Relaxed structures: P-6m2 WC(11-20) on P6222 NbSi2(0001)

3 cells of WC(11-20) on 2 of NbSi2(0001), with [1-100] along [11-20]; the film is strained by −2.5% and −4.9% in the plane and +2.1% along its normal. The learned potential PET-MAD placed the film on the substrate, for up to three pairs of terminations. DFT then relaxed up to 6 Å on each side of the interface, with the rest of the substrate held and the rest of the film rigid, and the same atoms of each slab alone.

The interface (24 C, 12 Nb, 24 Si and 24 W atoms), relaxed in r2SCAN+rVV10:
84
Lattice="4.7846 0 0 0 8.2871 0 0 0 38.4" pbc="T T F"
Si 4.723 1.371 7.599
Si 2.446 2.779 7.596
Si 2.331 5.514 7.599
Si 0.054 6.922 7.596
Nb 2.393 0.003 7.659
Nb 0.001 4.147 7.659
Si 3.638 0.658 9.78
Nb 1.192 2.074 9.795
Si 3.531 3.492 9.776
Si 1.246 4.801 9.78
Nb 3.585 6.218 9.795
Si 1.138 7.636 9.776
Si 1.147 0.657 11.963
Nb 3.589 2.074 11.962
Si 1.248 3.491 11.966
Si 3.54 4.801 11.963
Nb 1.196 6.218 11.962
Si 3.64 7.635 11.966
Si 2.381 5.457 14.149
Nb 2.393 0 14.156
Si 0.028 1.35 14.162
Si 2.357 2.796 14.163
Nb 0.001 4.152 14.156
Si 0.022 6.976 14.157
Si 3.669 0.643 16.293
Si 3.494 3.495 16.291
Nb 3.593 6.21 16.305
Si 1.263 4.833 16.368
Si 1.165 7.61 16.386
Nb 1.175 2.07 16.454
Nb 3.427 2.059 18.35
Si 3.783 4.792 18.427
Si 3.75 7.604 18.445
Nb 1.186 6.2 18.698
Si 1.002 0.656 19.17
Si 0.995 3.422 19.203
C 1.83 2.06 20.52
C 1.738 4.828 20.495
C 1.732 7.576 20.496
W 3.376 0.655 20.613
W 3.38 3.464 20.61
W 3.361 6.204 20.556
W 0.981 0.672 22.013
C 4.155 2.058 22.037
W 0.982 3.442 22.015
C 4.155 4.831 22.035
W 0.98 6.201 21.98
C 4.152 7.572 22.036
W 3.372 0.675 23.529
C 1.753 2.058 23.507
W 3.372 3.442 23.529
C 1.749 4.821 23.502
W 3.374 6.202 23.518
C 1.748 7.581 23.502
W 0.978 0.676 24.993
C 4.143 2.058 25.006
W 0.978 3.439 24.993
C 4.141 4.822 25.003
W 0.978 6.201 24.991
C 4.14 7.58 25.003
W 3.365 0.677 26.488
C 1.746 2.057 26.489
W 3.365 3.44 26.488
C 1.746 4.82 26.489
W 3.365 6.202 26.488
C 1.746 7.582 26.489
W 0.973 0.677 27.966
C 4.141 2.056 27.963
W 0.973 3.439 27.966
C 4.141 4.819 27.963
W 0.973 6.202 27.966
C 4.141 7.581 27.963
W 3.375 0.677 29.47
C 1.75 2.056 29.464
W 3.375 3.44 29.47
C 1.75 4.818 29.464
W 3.375 6.202 29.47
C 1.75 7.58 29.464
C 4.235 2.055 30.795
C 4.235 4.817 30.795
C 4.235 7.58 30.795
W 0.915 0.676 30.874
W 0.915 3.439 30.874
W 0.915 6.201 30.874

The strained slab of P-6m2 WC(11-20) alone (24 C and 24 W atoms), relaxed in r2SCAN+rVV10:
48
Lattice="4.7846 0 0 0 8.2871 0 0 0 24" pbc="T T F"
W 3.27 0.686 6.85
C 1.787 2.067 6.884
W 3.27 3.449 6.85
C 1.787 4.83 6.884
W 3.27 6.211 6.85
C 1.787 7.592 6.884
W 0.93 0.686 8.265
C 4.096 2.067 8.28
W 0.93 3.449 8.265
C 4.096 4.83 8.28
W 0.93 6.211 8.265
C 4.096 7.592 8.28
W 3.315 0.686 9.769
C 1.691 2.067 9.766
W 3.315 3.449 9.769
C 1.691 4.83 9.766
W 3.315 6.211 9.769
C 1.691 7.592 9.766
W 0.917 0.686 11.252
C 4.084 2.067 11.257
W 0.917 3.449 11.252
C 4.084 4.83 11.257
W 0.917 6.211 11.252
C 4.084 7.592 11.257
W 3.309 0.687 12.746
C 1.69 2.067 12.747
W 3.309 3.449 12.746
C 1.69 4.829 12.747
W 3.309 6.212 12.746
C 1.69 7.591 12.747
W 0.918 0.686 14.224
C 4.086 2.066 14.221
W 0.918 3.449 14.224
C 4.086 4.828 14.221
W 0.918 6.211 14.224
C 4.086 7.591 14.221
W 3.32 0.687 15.728
C 1.694 2.065 15.722
W 3.32 3.449 15.728
C 1.694 4.827 15.722
W 3.32 6.212 15.728
C 1.694 7.59 15.722
W 0.86 0.686 17.132
C 4.179 2.064 17.053
W 0.86 3.448 17.132
C 4.179 4.827 17.053
W 0.86 6.21 17.132
C 4.179 7.589 17.053
